Relaxed structures: Ti4GaAlN2

Films of Ti4GaAlN2 with (11-20) faces were cut to different thicknesses. Each has the bulk's composition, and bare surfaces. The in-plane lattice was held at the bulk's, and all atoms relaxed.

The (11-20) surface of Ti4GaAlN2 (P-6m2), 4.5 Å film, relaxed in r2SCAN:
24
Lattice="13.4269 0 0 0 5.1751 0 0 0 15.9711" pbc="T T F"
N 3.3 4.306 6.546
N 10.127 4.306 6.546
Ti 2.21 0.73 6.603
Ti 11.216 0.73 6.603
Al 6.713 1.042 6.596
Ga 0 2.336 6.581
Ti 4.437 2.75 6.6
Ti 8.99 2.75 6.6
Ti 4.46 0.038 7.986
Ti 8.967 0.038 7.986
N 3.323 1.742 7.986
N 10.104 1.742 7.986
Ti 2.154 3.413 7.986
Ti 11.273 3.413 7.986
Al 6.713 3.624 7.986
Ga 0 5.014 7.986
Ti 2.21 0.73 9.368
Ti 11.216 0.73 9.368
Al 6.713 1.042 9.375
Ga 0 2.336 9.39
Ti 4.437 2.75 9.371
Ti 8.99 2.75 9.371
N 3.3 4.306 9.425
N 10.127 4.306 9.425

The (11-20) surface of Ti4GaAlN2 (P-6m2), 4.5 Å film, relaxed in PBEsol:
24
Lattice="13.3558 0 0 0 5.1461 0 0 0 15.9711" pbc="T T F"
N 3.285 4.285 6.548
N 10.071 4.285 6.548
Ti 2.214 0.74 6.603
Ti 11.142 0.74 6.603
Al 6.678 1.02 6.592
Ga 0 2.34 6.589
Ti 4.396 2.719 6.6
Ti 8.96 2.719 6.6
Ti 4.436 0.033 7.986
Ti 8.92 0.033 7.986
N 3.306 1.73 7.986
N 10.049 1.73 7.986
Ti 2.148 3.402 7.986
Ti 11.208 3.402 7.986
Al 6.678 3.576 7.986
Ga 0 5.003 7.986
Ti 2.214 0.74 9.368
Ti 11.142 0.74 9.368
Al 6.678 1.02 9.379
Ga 0 2.34 9.383
Ti 4.396 2.719 9.371
Ti 8.96 2.719 9.371
N 3.285 4.285 9.423
N 10.071 4.285 9.423

The (11-20) surface of Ti4GaAlN2 (P-6m2), 5.9 Å film, relaxed in r2SCAN:
32
Lattice="13.4269 0 0 0 5.1751 0 0 0 17.4566" pbc="T T F"
Ti 2.27 0.77 6.504
Ti 11.157 0.77 6.504
Ti 4.383 2.712 6.508
Ti 9.044 2.712 6.508
N 3.306 4.313 6.574
N 10.121 4.313 6.574
Al 6.713 1.065 6.768
Ga 0 2.32 6.781
Ga 0 5.042 7.811
N 3.314 1.729 7.935
N 10.113 1.729 7.935
Al 6.713 3.569 7.876
Ti 4.459 0.021 8.008
Ti 8.968 0.021 8.008
Ti 2.166 3.432 7.992
Ti 11.261 3.432 7.992
Ti 4.459 2.609 9.449
Ti 8.968 2.609 9.449
Ti 2.166 0.845 9.464
Ti 11.261 0.845 9.464
N 3.314 4.317 9.522
N 10.113 4.317 9.522
Al 6.713 0.981 9.58
Ga 0 2.454 9.645
Al 6.713 3.652 10.689
Ga 0 4.907 10.676
Ti 4.383 0.125 10.948
Ti 9.044 0.125 10.948
N 3.306 1.725 10.883
N 10.121 1.725 10.883
Ti 2.27 3.358 10.953
Ti 11.157 3.358 10.953

The (11-20) surface of Ti4GaAlN2 (P-6m2), 5.9 Å film, relaxed in PBEsol:
32
Lattice="13.3558 0 0 0 5.1461 0 0 0 17.4566" pbc="T T F"
Ti 2.246 0.756 6.535
Ti 11.109 0.756 6.535
Ti 4.369 2.703 6.536
Ti 8.987 2.703 6.536
N 3.291 4.289 6.575
N 10.065 4.289 6.575
Al 6.678 1.037 6.746
Ga 0 2.331 6.776
Ga 0 5.016 7.827
N 3.301 1.721 7.937
N 10.055 1.721 7.937
Al 6.678 3.545 7.886
Ti 4.43 0.024 8.014
Ti 8.926 0.024 8.014
Ti 2.165 3.411 8.006
Ti 11.191 3.411 8.006
Ti 4.43 2.597 9.442
Ti 8.926 2.597 9.442
Ti 2.165 0.838 9.45
Ti 11.191 0.838 9.45
N 3.301 4.294 9.519
N 10.055 4.294 9.519
Al 6.678 0.972 9.571
Ga 0 2.443 9.63
Al 6.678 3.61 10.711
Ga 0 4.904 10.681
Ti 4.369 0.13 10.921
Ti 8.987 0.13 10.921
N 3.291 1.716 10.882
N 10.065 1.716 10.882
Ti 2.246 3.329 10.922
Ti 11.109 3.329 10.922

The (11-20) surface of Ti4GaAlN2 (P-6m2), 7.4 Å film, relaxed in r2SCAN:
40
Lattice="13.4269 0 0 0 5.1751 0 0 0 18.9422" pbc="T T F"
Ti 2.264 0.767 6.503
Ti 11.163 0.767 6.503
Ti 4.406 2.702 6.533
Ti 9.021 2.702 6.533
N 3.324 4.313 6.537
N 10.103 4.313 6.537
Al 6.713 1.021 6.718
Ga 0 2.358 6.661
Ga 0 5.057 7.788
Ti 2.166 3.429 7.926
Ti 11.261 3.429 7.926
Ti 4.451 0.024 7.963
Ti 8.976 0.024 7.963
N 3.301 1.725 7.955
N 10.126 1.725 7.955
Al 6.713 3.548 7.954
Al 6.713 0.849 9.471
Ti 2.14 0.855 9.471
Ti 11.287 0.855 9.471
Ti 4.448 2.593 9.471
Ti 8.979 2.593 9.471
Ga 0 2.702 9.471
N 3.286 4.309 9.471
N 10.14 4.309 9.471
Ti 4.451 0.024 10.979
Ti 8.976 0.024 10.979
N 3.301 1.725 10.987
N 10.126 1.725 10.987
Ti 2.166 3.429 11.016
Ti 11.261 3.429 11.016
Al 6.713 3.548 10.988
Ga 0 5.057 11.154
Al 6.713 1.021 12.224
Ga 0 2.358 12.282
Ti 2.264 0.767 12.439
Ti 11.163 0.767 12.439
Ti 4.406 2.702 12.41
Ti 9.021 2.702 12.41
N 3.324 4.313 12.405
N 10.103 4.313 12.405

The (11-20) surface of Ti4GaAlN2 (P-6m2), 7.4 Å film, relaxed in PBEsol:
40
Lattice="13.3558 0 0 0 5.1461 0 0 0 18.9422" pbc="T T F"
Ti 2.239 0.759 6.539
Ti 11.117 0.759 6.539
N 3.304 4.288 6.543
N 10.052 4.288 6.543
Ti 4.389 2.691 6.56
Ti 8.967 2.691 6.56
Al 6.678 0.985 6.696
Ga 0 2.377 6.664
Ga 0 5.039 7.835
Ti 2.162 3.41 7.945
Ti 11.194 3.41 7.945
Ti 4.425 0.025 7.971
Ti 8.931 0.025 7.971
N 3.29 1.718 7.959
N 10.066 1.718 7.959
Al 6.678 3.52 7.952
Ti 2.152 0.853 9.471
Al 6.678 0.859 9.471
Ti 11.204 0.853 9.471
Ga 0 2.646 9.471
Ti 4.414 2.579 9.471
Ti 8.941 2.579 9.471
N 3.278 4.286 9.471
N 10.078 4.286 9.471
Ti 4.425 0.025 10.971
Ti 8.931 0.025 10.971
N 3.29 1.718 10.983
N 10.066 1.718 10.983
Ti 2.162 3.41 10.997
Ti 11.194 3.41 10.997
Al 6.678 3.52 10.99
Ga 0 5.039 11.107
Al 6.678 0.985 12.246
Ga 0 2.377 12.278
Ti 2.239 0.759 12.403
Ti 11.117 0.759 12.403
Ti 4.389 2.691 12.383
Ti 8.967 2.691 12.383
N 3.304 4.288 12.399
N 10.052 4.288 12.399
